Relaxed point defects in RhSnCuS4 (P4122)

Each is one defect in a periodic cell, named by the atoms that it adds and removes. Nearby atoms may have rearranged, and its site needn't be the most stable one. Unless it was free, the lattice is the bulk crystal's, which may come from another functional.

One S vacancy (Cu8Rh8S31Sn8, charge +2), loosely relaxed in r2SCAN+rVV10:
55
Lattice="7.1464 7.1464 0 -7.1464 7.1464 0 0 0 10.1094" pbc="T T T"
Rh 0.022 1.736 0.005
S 1.705 10.599 0.039
S 1.706 3.4 0.104
S 5.489 7.192 0.141
S -1.611 7.201 0.154
Cu -5.365 5.411 1.246
Cu 1.732 5.405 1.268
S -0.1 1.659 2.383
S -0.047 8.786 2.352
Sn -1.794 3.557 2.502
S 3.696 5.417 2.486
S -3.435 5.539 2.481
Rh -1.654 7.099 2.495
Rh 5.392 7.143 2.518
S 3.665 8.787 2.542
Sn -1.559 10.82 2.518
S -0.056 5.464 2.683
S 0.003 12.684 2.678
Cu 1.722 8.903 3.786
Cu 1.235 1.773 4.129
S -1.683 7.124 4.866
S 5.489 7.095 4.908
S 1.66 3.727 5.041
Rh -0.004 5.423 5.033
S 1.685 10.857 5.012
S -1.673 3.708 5.062
Sn -3.552 5.422 5.054
Sn 3.591 5.446 5.061
S -1.695 10.822 5.063
Rh 0 12.552 5.064
S -5.503 7.067 5.238
S 1.663 7.088 5.188
Cu -1.711 1.766 6.319
Cu -1.698 8.897 6.316
S 0.042 5.509 7.421
S 0.069 12.601 7.443
S -3.697 8.826 7.474
S 3.465 8.809 7.523
Sn 1.691 3.607 7.614
S -3.689 5.477 7.616
S 3.46 5.455 7.628
Rh -5.409 7.137 7.588
Rh 1.751 7.141 7.566
Sn 1.757 10.71 7.575
S 0.067 1.662 7.746
S 0.081 8.809 7.714
Cu -1.746 5.419 8.842
Cu -1.722 12.516 8.848
S 1.691 7.192 9.94
Sn -3.529 8.828 9.931
S -5.477 7.213 9.986
S -1.664 3.452 10.054
Rh 0.022 8.887 10.102
Sn 3.595 8.863 10.073
S -1.648 10.551 10.085

One S vacancy (Cu8Rh8S31Sn8, charge -2), loosely relaxed in r2SCAN+rVV10:
55
Lattice="7.1464 7.1464 0 -7.1464 7.1464 0 0 0 10.1094" pbc="T T T"
Rh -0.033 9.024 0.03
S 1.66 10.645 0.031
S -1.735 10.688 0.021
S 1.611 3.516 0.056
S 5.452 7.219 0.112
Sn -3.589 8.986 0.097
S -1.684 7.323 0.222
Cu 1.734 5.551 1.336
Cu 1.675 12.591 1.284
S -0.084 1.648 2.359
S 3.701 5.393 2.406
Sn -1.715 3.619 2.494
S -3.52 5.438 2.467
Rh 5.376 7.073 2.484
S 3.735 8.795 2.539
Sn -0.897 9.846 2.488
Rh -1.784 7.257 2.612
S -3.464 8.947 2.61
S -0.099 5.584 2.693
S -0.108 12.485 2.651
Cu 1.698 1.737 3.764
Cu 2.119 8.88 4.051
Sn 3.565 5.281 4.857
S 5.446 7.018 4.86
S -1.695 7.113 4.936
S 1.602 3.665 5.029
Sn -3.596 5.457 5.015
S -1.624 10.765 4.995
S 1.684 10.837 5.014
Rh -0.023 12.521 5.021
S -1.703 3.703 5.076
Rh -0.034 5.415 5.066
S 1.688 7.031 5.203
S -5.519 7.091 5.191
Cu -1.744 8.933 6.335
Cu 5.399 8.85 6.265
S 0.04 12.64 7.421
S 0.045 5.487 7.453
S 3.462 5.457 7.545
S 3.442 8.829 7.515
Sn 1.736 3.595 7.605
S -3.711 5.491 7.615
Rh 1.741 7.14 7.567
Rh -5.422 7.173 7.58
S -3.706 8.842 7.577
Sn 1.691 10.731 7.589
S 0.034 1.686 7.704
S 0.068 8.808 7.676
Cu 5.367 5.416 8.811
Cu -1.764 5.522 8.875
S -1.711 3.492 10.035
S -5.493 7.255 9.964
S 1.612 7.282 9.979
Rh -0.036 1.766 10.087
Sn 3.544 8.886 10.08

One S vacancy (Cu8Rh8S31Sn8, charge +1, atomic moments summing to 0.7 μB), loosely relaxed in r2SCAN+rVV10:
55
Lattice="7.1464 7.1464 0 -7.1464 7.1464 0 0 0 10.1094" pbc="T T T"
Rh 0.02 1.74 0.01
S 1.717 10.606 0.017
S 1.702 3.412 0.106
S -1.599 7.213 0.129
S 5.491 7.195 0.141
Cu 1.728 5.409 1.274
Cu 1.74 12.547 1.264
S 0.009 8.798 2.341
S -0.106 1.658 2.389
Sn -1.78 3.592 2.497
S 3.688 5.417 2.478
S -3.451 5.574 2.468
Rh 5.396 7.122 2.517
Rh -1.689 7.178 2.482
S 3.693 8.799 2.539
Sn -1.678 10.658 2.523
S -0.07 5.476 2.675
S -0.07 12.596 2.668
Cu 1.767 8.873 3.784
Cu 1.236 1.774 4.128
S -1.678 7.141 4.858
S 5.488 7.083 4.905
Sn -3.555 5.447 5.034
Rh -0.007 5.425 5.039
Sn 3.59 5.426 5.042
S 1.694 10.848 4.991
S -1.684 3.718 5.067
S 1.653 3.724 5.051
S -1.693 10.817 5.091
Rh -0.006 12.534 5.053
S -5.513 7.068 5.24
S 1.673 7.077 5.193
Cu -1.704 1.763 6.315
Cu -1.723 8.893 6.329
S 0.06 5.503 7.425
S 0.072 12.606 7.44
S -3.695 8.822 7.535
S 3.472 8.815 7.521
Sn 1.722 3.598 7.625
S -3.679 5.487 7.607
S 3.468 5.464 7.62
Rh -5.404 7.141 7.6
Rh 1.76 7.145 7.566
Sn 1.764 10.719 7.555
S 0.073 1.667 7.749
S 0.086 8.815 7.701
Cu -1.731 5.423 8.827
Cu -1.724 12.534 8.84
S 1.698 7.199 9.942
S -1.663 3.458 10.047
S -5.475 7.214 10
Sn -3.507 8.834 10.044
Rh 0.04 8.896 10.084
Sn 3.601 8.868 10.077
S -1.642 10.574 10.059

One S vacancy (Cu8Rh8S31Sn8, charge -1, atomic moments summing to 0.9 μB), loosely relaxed in r2SCAN+rVV10:
55
Lattice="7.1464 7.1464 0 -7.1464 7.1464 0 0 0 10.1094" pbc="T T T"
S 1.613 3.502 0.043
Sn -3.614 8.959 0.043
Rh -0.058 8.953 0.028
S 5.452 7.211 0.123
S 1.647 10.617 0.069
S -1.701 7.279 0.175
Cu -5.438 5.454 1.285
Cu 1.778 5.51 1.339
S -0.071 1.648 2.36
S 3.737 5.379 2.434
Sn -1.7 3.607 2.497
S -3.475 5.472 2.471
Rh 5.388 7.085 2.498
Rh -1.77 7.228 2.532
Sn -1.114 10.088 2.477
S 3.737 8.803 2.552
S -3.472 8.911 2.57
S -0.076 5.566 2.673
S -0.086 12.532 2.654
Cu 1.709 1.746 3.77
Cu 2.15 8.89 4.09
Sn 3.568 5.316 4.897
S 5.455 7.037 4.873
S -1.673 7.127 4.899
S 1.616 3.677 5.019
Sn -3.581 5.463 5.028
S -1.629 10.777 5.023
S 1.689 10.851 5.031
Rh -0.019 12.531 5.028
S -1.695 3.711 5.075
Rh -0.023 5.421 5.052
S 1.682 7.046 5.217
S -5.514 7.092 5.188
Cu -1.729 8.921 6.339
Cu 5.384 8.863 6.283
S 0.039 5.486 7.439
S 0.042 12.638 7.418
S -3.712 8.84 7.549
S 3.43 8.828 7.537
Sn 1.718 3.59 7.589
S -3.71 5.494 7.615
S 3.451 5.458 7.56
Rh 1.733 7.138 7.58
Rh -5.426 7.168 7.573
Sn 1.702 10.739 7.611
S 0.028 1.679 7.704
S 0.063 8.804 7.733
Cu 5.37 5.424 8.807
Cu -1.76 5.471 8.857
S -1.715 3.472 10.042
S -5.503 7.241 9.953
S 1.615 7.249 9.993
Rh -0.038 1.757 10.087
Sn 3.539 8.871 10.099
S -1.741 10.656 10.08

One S vacancy (Cu8Rh8S31Sn8, charge -3, atomic moments summing to 0.8 μB), loosely relaxed in r2SCAN+rVV10:
55
Lattice="7.1464 7.1464 0 -7.1464 7.1464 0 0 0 10.1094" pbc="T T T"
Rh -0.044 9.034 0.013
S -1.707 10.708 0.039
S 1.663 10.658 0.038
S 1.589 3.547 0.055
S 5.446 7.217 0.097
S -1.698 7.347 0.232
Sn -3.572 9.063 0.173
Cu 1.704 5.591 1.338
Cu 1.651 12.634 1.299
S -0.117 1.647 2.356
S 3.679 5.393 2.368
Sn -1.756 3.613 2.503
S -3.556 5.404 2.485
Rh 5.359 7.074 2.473
S 3.694 8.789 2.542
Rh -1.804 7.273 2.62
S -3.475 8.952 2.649
Sn -0.345 9.442 2.642
S -0.129 12.465 2.635
S -0.13 5.578 2.693
Cu -5.456 8.829 3.716
Cu 1.954 8.929 3.969
Sn 3.575 5.236 4.813
S 5.438 7.002 4.846
S -1.613 10.751 4.93
S 1.584 3.645 5.009
Sn -3.593 5.482 5.026
S -1.699 7.126 4.955
Rh -0.016 12.514 5.011
S -1.714 3.704 5.086
Rh -0.035 5.421 5.065
S 1.709 10.871 5.069
S 1.694 7.036 5.168
S -5.528 7.098 5.199
Cu 5.404 8.838 6.257
Cu -1.777 8.983 6.331
S 0.036 12.646 7.424
S 0.046 5.496 7.452
S 3.453 5.467 7.516
Rh 1.738 7.156 7.538
S 3.444 8.838 7.512
Sn 1.746 3.598 7.595
S -3.7 5.512 7.632
Rh -5.419 7.184 7.594
S 0.058 8.833 7.645
S -3.708 8.856 7.605
Sn 1.694 10.752 7.617
S 0.036 1.694 7.704
Cu 5.352 5.371 8.789
Cu -1.76 5.544 8.896
S 1.596 7.294 9.948
S -1.725 3.495 10.038
S -5.474 7.284 9.977
Rh -0.038 1.776 10.088
Sn 3.537 8.883 10.084

One Cu vacancy (Cu7Rh8S32Sn8, charge -1), loosely relaxed in r2SCAN+rVV10:
55
Lattice="7.1464 7.1464 0 -7.1464 7.1464 0 0 0 10.1094" pbc="T T T"
Rh -0.014 1.748 0.001
S 1.664 3.457 0.02
Sn -3.584 8.883 0.043
Sn 3.573 8.887 0.009
S 1.676 10.607 0.039
S -1.661 7.215 0.134
S 5.475 7.215 0.144
Cu -5.404 5.423 1.278
Cu 1.737 5.404 1.265
S -0.039 1.647 2.376
S -0.045 8.813 2.374
Sn -1.672 3.541 2.539
S -3.428 5.454 2.468
S 3.691 5.466 2.48
Rh 5.406 7.15 2.52
Rh -1.733 7.154 2.508
Sn -1.755 10.692 2.521
S -3.444 8.806 2.575
S 3.698 8.822 2.57
S -0.052 5.48 2.681
S -0.071 12.614 2.673
Cu 1.741 8.887 3.785
S -1.666 7.091 4.895
S 5.469 7.077 4.905
S 1.659 3.701 5.003
Sn -3.606 5.468 5.031
S 1.674 10.841 5.013
S -1.69 3.722 5.1
Rh 0.012 5.415 5.068
Sn 3.549 5.389 5.051
S -1.681 10.833 5.09
Rh 0.002 12.55 5.059
S -5.502 7.099 5.204
S 1.67 7.095 5.207
Cu -1.73 1.752 6.316
Cu -1.755 8.877 6.322
S 0.065 5.485 7.442
S 0.067 12.618 7.432
Sn 1.732 3.563 7.537
S 3.458 8.82 7.546
S -3.687 5.466 7.619
S 3.462 5.472 7.629
Rh -5.402 7.128 7.574
Rh 1.744 7.148 7.587
S -3.695 8.81 7.562
Sn 1.738 10.716 7.575
S 0.064 1.658 7.717
S 0.056 8.811 7.719
Cu -1.74 5.415 8.84
Cu 5.412 5.419 8.838
S -5.484 7.217 9.969
S 1.668 7.213 9.966
S -1.679 3.459 10.062
Rh 0.003 8.896 10.101
S -1.677 10.609 10.053

One Rh vacancy (Cu8Rh7S32Sn8, charge -3), loosely relaxed in r2SCAN+rVV10:
55
Lattice="7.1464 7.1464 0 -7.1464 7.1464 0 0 0 10.1094" pbc="T T T"
S 1.73 3.555 0.105
S 5.469 7.135 0.135
S -1.688 7.259 0.145
Sn -3.744 8.845 0.06
S 1.711 10.564 0.053
Cu -5.304 5.372 1.245
Cu 1.837 5.496 1.25
S 0.001 1.631 2.404
Sn -1.56 3.514 2.378
S -0.053 8.83 2.377
S -3.392 5.435 2.492
S 3.71 5.493 2.526
Rh 5.431 7.129 2.523
Rh -1.734 7.156 2.527
S 3.752 8.834 2.527
Sn -1.745 10.731 2.484
S -3.466 8.823 2.615
S -0.021 5.513 2.662
S -0.037 12.602 2.666
Cu 1.779 8.876 3.741
Cu 1.665 1.758 3.885
S -1.672 7.087 4.912
S 5.479 7.064 4.896
S -1.672 3.703 5.029
Sn -3.57 5.386 5.014
S 1.673 10.81 5.025
S 1.674 3.702 5.076
Rh 0.002 5.412 5.054
Sn 3.57 5.388 5.092
S -1.676 10.81 5.082
Rh -0.002 12.528 5.052
S -5.48 7.06 5.212
S 1.672 7.09 5.192
Cu -1.665 1.764 6.222
Cu -1.777 8.874 6.361
S 0.017 5.512 7.445
S 0.039 12.604 7.44
S 3.463 8.82 7.489
S 3.394 5.434 7.614
S -3.712 5.495 7.581
Rh -5.432 7.134 7.584
Rh 1.733 7.15 7.578
S -3.749 8.837 7.576
Sn 1.745 10.731 7.622
S -0.001 1.635 7.703
Sn 1.561 3.516 7.728
S 0.054 8.827 7.728
Cu 5.307 5.371 8.861
Cu -1.84 5.494 8.859
S -1.728 3.553 10.003
S -5.471 7.136 9.97
S 1.689 7.259 9.96
Sn 3.743 8.846 10.044
Rh 0.001 8.905 10.107
S -1.711 10.561 10.052

One Rh vacancy (Cu8Rh7S32Sn8, charge -2, atomic moments summing to 0.8 μB), loosely relaxed in r2SCAN+rVV10:
55
Lattice="7.1464 7.1464 0 -7.1464 7.1464 0 0 0 10.1094" pbc="T T T"
S 1.705 10.569 0.048
S 1.714 3.544 0.108
S 5.475 7.12 0.136
S -1.696 7.259 0.148
Sn -3.733 8.874 0.063
Cu 1.842 5.493 1.247
Cu -5.312 5.376 1.251
S 0.019 1.621 2.422
Sn -1.561 3.528 2.376
S -0.051 8.824 2.374
S -3.395 5.439 2.496
S 3.723 5.493 2.513
Rh -1.732 7.148 2.528
Rh 5.466 7.142 2.503
S 3.768 8.838 2.518
Sn -1.736 10.725 2.495
S -3.455 8.817 2.612
S -0.014 5.512 2.664
S -0.025 12.597 2.67
Cu 1.785 8.873 3.735
Cu 1.687 1.761 3.888
S -1.672 7.087 4.914
S 5.483 7.064 4.885
S -1.668 3.702 5.029
Sn -3.567 5.387 5.024
S 1.676 10.811 5.02
S 1.669 3.702 5.077
Rh 0.001 5.412 5.054
Sn 3.567 5.387 5.082
S -1.676 10.812 5.085
Rh 0 12.528 5.054
S -5.483 7.065 5.22
S 1.673 7.088 5.191
Cu -1.686 1.761 6.215
Cu -1.784 8.873 6.368
S 0.013 5.512 7.444
S 0.025 12.597 7.438
S 3.456 8.817 7.493
S 3.395 5.439 7.61
S -3.723 5.493 7.593
Rh -5.466 7.143 7.602
Rh 1.732 7.149 7.578
S -3.768 8.838 7.587
Sn 1.735 10.725 7.611
S -0.019 1.62 7.683
Sn 1.56 3.527 7.73
S 0.051 8.824 7.731
Cu 5.312 5.377 8.855
Cu -1.842 5.491 8.862
S -1.713 3.542 9.999
S -5.475 7.119 9.97
S 1.695 7.259 9.958
Sn 3.732 8.874 10.042
Rh -0.001 8.904 10.107
S -1.706 10.569 10.058

One Sn vacancy (Cu8Rh8S32Sn7, charge -4), loosely relaxed in r2SCAN+rVV10:
55
Lattice="7.1464 7.1464 0 -7.1464 7.1464 0 0 0 10.1094" pbc="T T T"
Rh 0.042 1.74 0.035
S 1.667 10.599 0.045
S 1.75 3.419 0.128
S -1.781 7.275 0.105
S 5.494 7.229 0.157
Cu 1.596 5.383 1.173
Cu 1.605 12.619 1.176
S -0.118 8.817 2.338
Sn -1.909 10.665 2.316
S -0.048 1.663 2.415
Sn -1.72 3.586 2.504
S -3.49 5.46 2.473
S 3.618 5.513 2.47
Rh -1.792 7.147 2.486
Rh 5.386 7.147 2.534
S -3.511 8.808 2.466
S 3.674 8.837 2.581
S -0.095 5.495 2.674
S -0.133 12.577 2.657
Cu -5.307 8.919 3.804
Cu 1.671 8.868 3.758
S -1.668 7.096 4.903
S 5.468 7.063 4.914
S -1.669 10.825 5.01
S 1.677 10.832 5.01
Rh -0.006 12.538 5.034
S -1.679 3.686 5.095
S 1.667 3.68 5.094
Sn 3.573 5.344 5.05
Rh 0.005 5.392 5.072
Sn -3.574 5.456 5.052
S -5.479 7.096 5.201
S 1.678 7.063 5.191
Cu -1.673 1.722 6.345
Cu -1.841 8.918 6.299
S 0.133 5.43 7.448
S 0.09 12.641 7.433
S 3.471 8.839 7.525
S -3.656 5.461 7.634
S 3.524 5.513 7.633
Rh -5.356 7.146 7.617
Rh 1.759 7.149 7.571
S -3.635 8.806 7.638
Sn 1.719 10.734 7.601
S 0.047 8.81 7.692
S 0.116 1.668 7.766
Sn 1.906 3.516 7.787
Cu -1.61 5.469 8.929
Cu -1.611 12.54 8.931
S 1.648 7.224 9.95
S -5.365 7.276 9.998
S -1.749 10.57 9.975
S -1.67 3.448 10.061
Rh -0.041 8.889 10.071
Sn 3.57 8.881 10.108

One Sn vacancy (Cu8Rh8S32Sn7, charge -3, atomic moments summing to 0.8 μB), relaxed in r2SCAN+rVV10:
55
Lattice="7.1464 7.1464 0 -7.1464 7.1464 0 0 0 10.1094" pbc="T T T"
Rh 0.072 1.74 0.048
S 1.652 10.585 0.033
S 1.766 3.423 0.138
S -1.758 7.24 0.106
S 5.501 7.231 0.162
Cu 1.6 5.392 1.176
Cu 1.639 12.586 1.188
S -0.139 8.83 2.327
Sn -1.921 10.684 2.316
S -0.039 1.661 2.427
Sn -1.713 3.581 2.517
S -3.49 5.452 2.472
S 3.616 5.527 2.473
Rh 5.391 7.15 2.539
Rh -1.814 7.157 2.465
S -3.529 8.801 2.479
S 3.679 8.84 2.575
S -0.097 5.501 2.675
S -0.125 12.584 2.653
Cu 1.663 8.872 3.74
Cu -5.317 8.909 3.831
S -1.673 7.089 4.882
S 5.471 7.073 4.919
S -1.677 10.836 5.006
S 1.669 10.834 5.003
Rh -0.008 12.544 5.033
S -1.671 3.688 5.102
S 1.676 3.687 5.097
Sn -3.574 5.44 5.052
Rh 0.008 5.397 5.073
Sn 3.572 5.362 5.052
S -5.475 7.09 5.222
S 1.674 7.074 5.186
Cu -1.832 8.911 6.27
Cu -1.665 1.726 6.362
S 0.092 12.648 7.432
S 0.124 5.438 7.452
S 3.466 8.842 7.53
S -3.658 5.451 7.633
S 3.528 5.527 7.633
Rh -5.335 7.156 7.64
Rh 1.753 7.151 7.567
S -3.619 8.8 7.624
Sn 1.71 10.728 7.588
S 0.036 8.807 7.677
S 0.137 1.683 7.777
Sn 1.919 3.536 7.787
Cu -1.642 5.44 8.914
Cu -1.608 12.543 8.931
S 1.643 7.228 9.945
S -5.39 7.242 9.999
S -1.767 10.571 9.966
S -1.655 3.439 10.072
Rh -0.074 8.886 10.056
Sn 3.572 8.874 10.107

One interstitial S atom (Cu8Rh8S33Sn8, charge -2), loosely relaxed in r2SCAN+rVV10:
57
Lattice="7.1464 7.1464 0 -7.1464 7.1464 0 0 0 10.1094" pbc="T T T"
S 1.583 3.388 0.015
Rh -0.005 8.877 0.007
S -1.689 7.21 0.135
S 1.702 10.554 0.057
S 5.559 7.211 0.172
Cu 1.574 5.44 1.263
Cu 1.722 12.535 1.257
S -0.06 1.668 2.356
S -0.076 8.804 2.373
Sn -1.759 3.543 2.492
S -3.47 5.461 2.469
Rh -1.768 7.139 2.517
S 3.676 5.492 2.574
Rh 5.42 7.148 2.566
S -3.485 8.818 2.567
S 3.678 8.799 2.575
Sn -1.745 10.717 2.558
S -0.112 5.463 2.669
S -0.059 12.623 2.684
Cu 1.692 1.702 3.783
Cu 1.683 8.906 3.783
S -1.683 7.07 4.894
S 5.54 7.12 4.944
S 1.622 3.638 4.997
Sn -3.572 5.398 5.047
Rh -0.032 5.391 5.033
Sn 3.574 5.437 5.049
S 1.692 10.825 5.022
S -1.69 3.678 5.074
S -1.621 10.783 5.1
Rh 0.033 12.538 5.063
S -5.462 7.068 5.201
S 1.607 7.118 5.152
Cu -1.686 1.76 6.318
Cu -1.688 8.847 6.312
S 0.056 5.475 7.413
S 0.113 12.611 7.428
Sn 1.745 3.57 7.538
S 3.472 5.491 7.525
Rh 1.725 7.144 7.53
S -3.659 8.819 7.526
S 3.464 8.797 7.52
S -3.673 5.463 7.627
Rh -5.376 7.142 7.578
Sn 1.761 10.691 7.605
S 0.076 1.657 7.721
S 0.064 8.815 7.737
Cu -1.722 5.383 8.846
Cu -1.581 12.575 8.832
S 1.585 7.214 9.921
S -1.702 3.403 10.043
S -5.457 7.207 9.96
Rh 0.007 1.727 10.087
S 3.569 5.276 10.108
Sn 3.573 8.757 10.102
Sn -3.574 8.93 10.1
S -1.586 10.533 10.079

One interstitial S atom (Cu8Rh8S33Sn8, charge -1, atomic moments summing to 0.8 μB), loosely relaxed in r2SCAN+rVV10:
57
Lattice="7.1464 7.1464 0 -7.1464 7.1464 0 0 0 10.1094" pbc="T T T"
S 1.59 3.389 0.027
S 1.693 10.56 0.045
S -1.684 7.208 0.134
S 5.551 7.223 0.156
Cu 1.614 5.401 1.273
Cu 1.729 12.535 1.254
S -0.068 1.658 2.368
S -0.065 8.797 2.368
Sn -1.762 3.545 2.499
S -3.469 5.464 2.475
Rh -1.766 7.14 2.517
Rh 5.416 7.135 2.545
S 3.686 5.461 2.564
S -3.474 8.821 2.563
S 3.681 8.795 2.569
Sn -1.722 10.7 2.553
S -0.111 5.468 2.674
S -0.056 12.618 2.68
Cu 1.703 1.72 3.781
Cu 1.695 8.904 3.786
S -1.682 7.08 4.897
S 5.523 7.115 4.923
S 1.638 3.663 4.996
Sn -3.573 5.407 5.048
Rh -0.025 5.401 5.041
Sn 3.573 5.432 5.049
S 1.686 10.833 5.022
S -1.686 3.684 5.074
S -1.638 10.81 5.099
Rh 0.025 12.549 5.055
S -5.465 7.08 5.198
S 1.622 7.112 5.175
Cu -1.696 1.758 6.317
Cu -1.703 8.866 6.313
S 0.056 5.471 7.416
S 0.108 12.615 7.421
Sn 1.723 3.554 7.542
S 3.462 5.463 7.534
S -3.673 8.819 7.531
S 3.463 8.796 7.529
S -3.674 5.462 7.622
Rh -5.379 7.137 7.578
Rh 1.73 7.137 7.552
Sn 1.76 10.693 7.596
S 0.069 1.65 7.727
S 0.067 8.805 7.726
Cu -1.726 5.387 8.846
Cu -1.614 12.548 8.825
S 1.594 7.221 9.941
S -5.461 7.206 9.961
Rh 0.006 1.727 10.099
S -1.694 3.41 10.051
S 3.573 5.302 10.106
Sn 3.572 8.791 10.103
Sn -3.573 8.912 10.101
Rh -0.004 8.874 10.105
S -1.59 10.536 10.068

One interstitial Cu atom (Cu9Rh8S32Sn8, charge +1), loosely relaxed in r2SCAN+rVV10:
57
Lattice="7.1464 7.1464 0 -7.1464 7.1464 0 0 0 10.1094" pbc="T T T"
S 1.706 3.461 0.036
S 1.662 10.599 0.027
S -1.65 7.191 0.144
S 5.48 7.221 0.141
Cu 1.589 5.463 1.299
Cu 1.733 12.544 1.269
S -0.049 1.659 2.381
S 3.709 5.455 2.406
S -0.038 8.782 2.379
Sn -1.742 3.55 2.535
S -3.458 5.461 2.48
Rh -1.749 7.135 2.526
Rh 5.411 7.14 2.513
Sn -1.689 10.676 2.541
S -3.447 8.817 2.556
S 3.697 8.805 2.553
S -0.105 5.473 2.703
S -0.069 12.617 2.663
Cu -5.391 8.875 3.776
Cu 1.76 8.864 3.786
S -1.673 7.078 4.906
S 5.482 7.067 4.892
S 1.676 3.698 5.005
Sn -3.572 5.407 5.049
Sn 3.574 5.412 5.044
S 1.678 10.829 5.001
Rh 0.004 12.547 5.035
S -1.677 3.68 5.095
Rh -0.004 5.398 5.063
S -1.674 10.844 5.091
S -5.472 7.077 5.194
S 1.663 7.065 5.203
Cu -1.751 8.876 6.322
Cu 5.383 8.864 6.316
S 0.059 5.468 7.435
S 0.111 12.621 7.392
S -3.699 8.822 7.542
S 3.443 8.799 7.542
Sn 1.687 3.53 7.554
S -3.688 5.465 7.616
Rh -5.397 7.143 7.574
Rh 1.732 7.129 7.581
Sn 1.745 10.697 7.562
S 0.037 1.638 7.719
S 3.439 5.451 7.683
S 0.053 8.805 7.716
Cu -1.738 5.399 8.837
Cu -1.589 12.607 8.786
S -5.496 7.187 9.956
S 1.667 7.224 9.952
Rh -0.002 1.738 10.108
S -1.66 3.451 10.073
Cu 3.574 5.116 10.096
Sn -3.573 8.8 10.103
Rh 0.002 8.887 10.099
Sn 3.574 8.923 10.101
S -1.705 10.608 10.057

One interstitial Rh atom (Cu8Rh9S32Sn8, charge +3), loosely relaxed in r2SCAN+rVV10:
57
Lattice="7.1464 7.1464 0 -7.1464 7.1464 0 0 0 10.1094" pbc="T T T"
S 1.7 3.454 0.042
S 1.619 10.641 0.03
S -1.657 7.171 0.125
S 5.466 7.277 0.105
Cu 1.745 5.411 1.255
Rh -1.642 12.129 1.303
Cu 1.673 12.58 1.264
S -0.032 1.743 2.371
S 3.651 5.627 2.446
S 0.045 8.673 2.361
Sn -1.734 3.609 2.503
S -3.482 5.463 2.474
Rh -1.741 7.072 2.501
Rh 5.381 7.28 2.547
S -3.537 8.703 2.545
S 3.661 8.91 2.542
S -0.041 5.464 2.674
S -0.016 12.837 2.718
Sn -1.707 10.219 2.945
Cu 1.7 1.766 3.825
Cu 1.776 8.893 3.833
S -1.659 7.067 4.892
S 5.47 7.128 4.917
S 1.702 3.722 5.003
Rh 0.018 5.412 5.042
S 1.662 10.855 4.994
Rh -0.009 12.571 5.024
S -1.658 3.71 5.062
Sn -3.565 5.411 5.056
Sn 3.574 5.457 5.102
S -5.48 7.098 5.194
S 1.663 7.093 5.192
S -1.668 10.856 5.263
Cu -1.716 1.781 6.326
Cu -1.727 8.793 6.385
S 0.08 5.488 7.413
S 0.078 12.658 7.398
S -3.705 8.814 7.51
S 3.455 8.838 7.524
Sn 1.72 3.573 7.573
S -3.699 5.477 7.611
S 3.441 5.486 7.627
Rh -5.409 7.15 7.561
Rh 1.758 7.163 7.57
Sn 1.735 10.731 7.554
S 0.068 1.674 7.72
S 0.085 8.799 7.717
Cu -1.727 5.398 8.803
Cu 5.413 5.444 8.76
S -1.651 10.523 9.818
S -5.503 7.213 9.931
S 1.682 7.227 9.932
S -1.666 3.462 10.05
Rh 0.016 1.769 10.101
Sn -3.584 8.81 10.062
Rh -0.014 8.873 10.078
Sn 3.525 8.973 10.081

One interstitial Rh atom (Cu8Rh9S32Sn8, charge +2, atomic moments summing to 0.8 μB), loosely relaxed in r2SCAN+rVV10:
57
Lattice="7.1464 7.1464 0 -7.1464 7.1464 0 0 0 10.1094" pbc="T T T"
S 1.695 3.462 0.038
S 1.627 10.636 0.041
S -1.663 7.178 0.129
S 5.473 7.265 0.11
Cu 1.711 5.424 1.237
Cu -5.422 5.462 1.253
Rh -1.625 12.123 1.293
S -0.039 1.734 2.37
S 3.625 5.629 2.424
S 0.047 8.672 2.361
Sn -1.726 3.603 2.504
S -3.466 5.459 2.482
Rh -1.739 7.076 2.507
Rh 5.378 7.264 2.546
S -3.523 8.723 2.551
S 3.666 8.911 2.553
S -0.053 5.463 2.673
S 0.03 12.835 2.72
Sn -1.679 10.25 2.931
Cu 1.7 1.758 3.815
Cu 1.776 8.898 3.834
S -1.659 7.064 4.895
S 5.471 7.118 4.918
S 1.693 3.708 5.004
Rh 0.015 5.406 5.046
S 1.663 10.857 5.009
S -1.665 3.708 5.067
Sn -3.569 5.411 5.056
Sn 3.565 5.448 5.058
Rh -0.002 12.578 5.057
S -5.479 7.095 5.199
S 1.663 7.09 5.188
S -1.668 10.855 5.254
Cu -1.728 1.775 6.324
Cu -1.727 8.794 6.38
S 0.071 5.484 7.418
S 0.081 12.654 7.421
S -3.703 8.818 7.512
S 3.45 8.834 7.529
Sn 1.725 3.576 7.574
S -3.699 5.479 7.613
S 3.438 5.486 7.601
Rh -5.405 7.162 7.565
Rh 1.75 7.154 7.563
Sn 1.732 10.731 7.572
S 0.062 1.677 7.716
S 0.082 8.8 7.719
Cu -1.733 5.398 8.814
Cu 5.393 5.439 8.75
S -1.675 10.518 9.811
S -5.49 7.222 9.932
S 1.673 7.226 9.928
S -1.672 3.451 10.05
Rh 0.017 1.765 10.096
Sn -3.58 8.835 10.071
Rh -0.016 8.88 10.081
Sn 3.524 8.953 10.091
